Relaxed crystal structures

TaNiP2 (Pnma), relaxed in r2SCAN:
{"group": "Pnma", "cell": {"a": 5.778, "b": 3.364, "c": 11.511}, "sites": [["Ta", "4c", 0.1726, 0.25, 0.1483], ["Ni", "4c", 0.4227, 0.25, 0.924], ["P", "4c", 0.1402, 0.25, 0.7839], ["P", "4c", 0.7991, 0.25, 0.0186]]}

TaNiP2 (P63/mmc), relaxed in r2SCAN:
{"group": "P6_3/mmc", "cell": {"a": 3.37, "c": 11.361}, "sites": [["Ni", "2a", 0, 0, 0], ["Ta", "2b", 0, 0, 0.25], ["P", "4f", "1/3", "2/3", 0.1078]]}

Ni2GeP5 (C2/m), relaxed in r2SCAN:
{"group": "I2/m", "cell": {"a": 7.846, "b": 7.934, "c": 7.828, "beta": 90.36}, "sites": [["Ni", "4e", 0.25, 0.25, 0.25], ["Ni", "4f", 0.25, 0.25, 0.75], ["Ge", "4i", 0.142, 0, 0.3501], ["P", "4i", 0.845, 0, 0.3441], ["P", "8j", 0.003, 0.3546, 0.1442], ["P", "8j", 0.3529, 0.1431, 0.0032]]}

V5Ni3P4 (Pm), relaxed in r2SCAN:
{"group": "Pm", "cell": {"a": 5.967, "b": 3.416, "c": 6.948, "beta": 90.6}, "sites": [["V", "1a", 0.0265, 0, 0.659], ["V", "1b", 0.4561, 0.5, 0.1446], ["V", "1b", 0.9731, 0.5, 0.3115], ["V", "1a", 0.5389, 0, 0.8165], ["V", "1a", 0.1387, 0, 0.0469], ["Ni", "1b", 0.3602, 0.5, 0.5444], ["Ni", "1b", 0.8516, 0.5, 0.9234], ["Ni", "1a", 0.6421, 0, 0.4227], ["P", "1a", 0.7515, 0, 0.1177], ["P", "1b", 0.7362, 0.5, 0.6137], ["P", "1b", 0.2423, 0.5, 0.8405], ["P", "1a", 0.2621, 0, 0.3637]]}

V3Ni4P4 (Pm), relaxed in r2SCAN:
{"group": "Pm", "cell": {"a": 5.787, "b": 3.507, "c": 6.698, "beta": 89.4}, "sites": [["V", "1b", 0.4735, 0.5, 0.159], ["V", "1b", 0.9769, 0.5, 0.3047], ["V", "1a", 0.5377, 0, 0.8049], ["Ni", "1a", 0.1515, 0, 0.04], ["Ni", "1b", 0.3703, 0.5, 0.5423], ["Ni", "1b", 0.8664, 0.5, 0.9166], ["Ni", "1a", 0.6445, 0, 0.4219], ["P", "1a", 0.7662, 0, 0.1058], ["P", "1b", 0.7632, 0.5, 0.6035], ["P", "1b", 0.2479, 0.5, 0.8551], ["P", "1a", 0.2565, 0, 0.3661]]}

Ta3Ni4P4 (Pm), relaxed in r2SCAN:
{"group": "Pm", "cell": {"a": 6.061, "b": 3.537, "c": 6.905, "beta": 88.94}, "sites": [["Ta", "1b", 0.4735, 0.5, 0.157], ["Ta", "1b", 0.9727, 0.5, 0.307], ["Ta", "1a", 0.5296, 0, 0.8146], ["Ni", "1a", 0.1548, 0, 0.0406], ["Ni", "1b", 0.3639, 0.5, 0.547], ["Ni", "1b", 0.8592, 0.5, 0.9123], ["Ni", "1a", 0.6415, 0, 0.4273], ["P", "1a", 0.7822, 0, 0.1047], ["P", "1b", 0.7549, 0.5, 0.6073], ["P", "1b", 0.2238, 0.5, 0.8475], ["P", "1a", 0.2653, 0, 0.3755]]}

Ti3Ni5P4 (Pm), relaxed in r2SCAN:
{"group": "Pm", "cell": {"a": 5.931, "b": 3.555, "c": 6.832, "beta": 90.46}, "sites": [["Ti", "1b", 0.4735, 0.5, 0.157], ["Ti", "1b", 0.9768, 0.5, 0.3079], ["Ti", "1a", 0.5275, 0, 0.8014], ["Ni", "1a", 0.0327, 0, 0.64], ["Ni", "1a", 0.145, 0, 0.0387], ["Ni", "1b", 0.364, 0.5, 0.5452], ["Ni", "1b", 0.8601, 0.5, 0.9136], ["Ni", "1a", 0.647, 0, 0.423], ["P", "1a", 0.7679, 0, 0.1089], ["P", "1b", 0.751, 0.5, 0.6037], ["P", "1b", 0.2312, 0.5, 0.8507], ["P", "1a", 0.2656, 0, 0.3623]]}

TiNi3P2 (Pmn21), relaxed in PBEsol:
{"group": "Pmn2_1", "cell": {"a": 3.589, "b": 5.736, "c": 6.713}, "sites": [["Ti", "2a", 0, 0.2734, 0.83], ["Ni", "2a", 0, 0.775, 0.6687], ["Ni", "2a", 0, 0.8913, 0.0656], ["Ni", "2a", 0, 0.3978, 0.4497], ["P", "2a", 0, 0.4989, 0.1335], ["P", "2a", 0, 0.0182, 0.3872]]}

Ti2Ni4P3 (Amm2), relaxed in PBEsol:
{"group": "Amm2", "cell": {"a": 3.529, "b": 10.114, "c": 5.892}, "sites": [["Ni", "2a", 0, 0, 0.25], ["Ni", "4d", 0, 0.1249, 0.8764], ["Ni", "2b", 0.5, 0, 0.5961], ["Ti", "4e", 0.5, 0.2923, 0.7104], ["P", "4d", 0, 0.3385, 0.0035], ["P", "2b", 0.5, 0, -0.0124]]}

Ta3Ni5P4 (Pm), relaxed in r2SCAN:
{"group": "Pm", "cell": {"a": 6.037, "b": 3.537, "c": 6.962, "beta": 88.92}, "sites": [["Ta", "1b", 0.4735, 0.5, 0.157], ["Ta", "1b", 0.9791, 0.5, 0.3159], ["Ta", "1a", 0.537, 0, 0.8223], ["Ni", "1a", 0.0485, 0, 0.6494], ["Ni", "1a", 0.1504, 0, 0.0413], ["Ni", "1b", 0.3682, 0.5, 0.5559], ["Ni", "1b", 0.8644, 0.5, 0.9141], ["Ni", "1a", 0.6448, 0, 0.4288], ["P", "1a", 0.7839, 0, 0.1158], ["P", "1b", 0.755, 0.5, 0.6111], ["P", "1b", 0.2276, 0.5, 0.8509], ["P", "1a", 0.2735, 0, 0.3754]]}

Ta2Ni3P3 (Amm2), relaxed in PBEsol:
{"group": "Amm2", "cell": {"a": 3.529, "b": 10.376, "c": 5.89}, "sites": [["Ni", "2a", 0, 0, 0.25], ["Ni", "4d", 0, 0.1227, 0.8725], ["Ta", "4e", 0.5, 0.2941, 0.7034], ["P", "4d", 0, 0.3431, 0.0034], ["P", "2b", 0.5, 0, 0.9815]]}

V2Ni3P3 (Amm2), relaxed in r2SCAN:
{"group": "Amm2", "cell": {"a": 3.471, "b": 10.173, "c": 5.724}, "sites": [["Ni", "2a", 0, 0, 0.25], ["Ni", "4d", 0, 0.124, 0.8712], ["V", "4e", 0.5, 0.2934, 0.7035], ["P", "4d", 0, 0.3358, -0.0022], ["P", "2b", 0.5, 0, 0.9844]]}
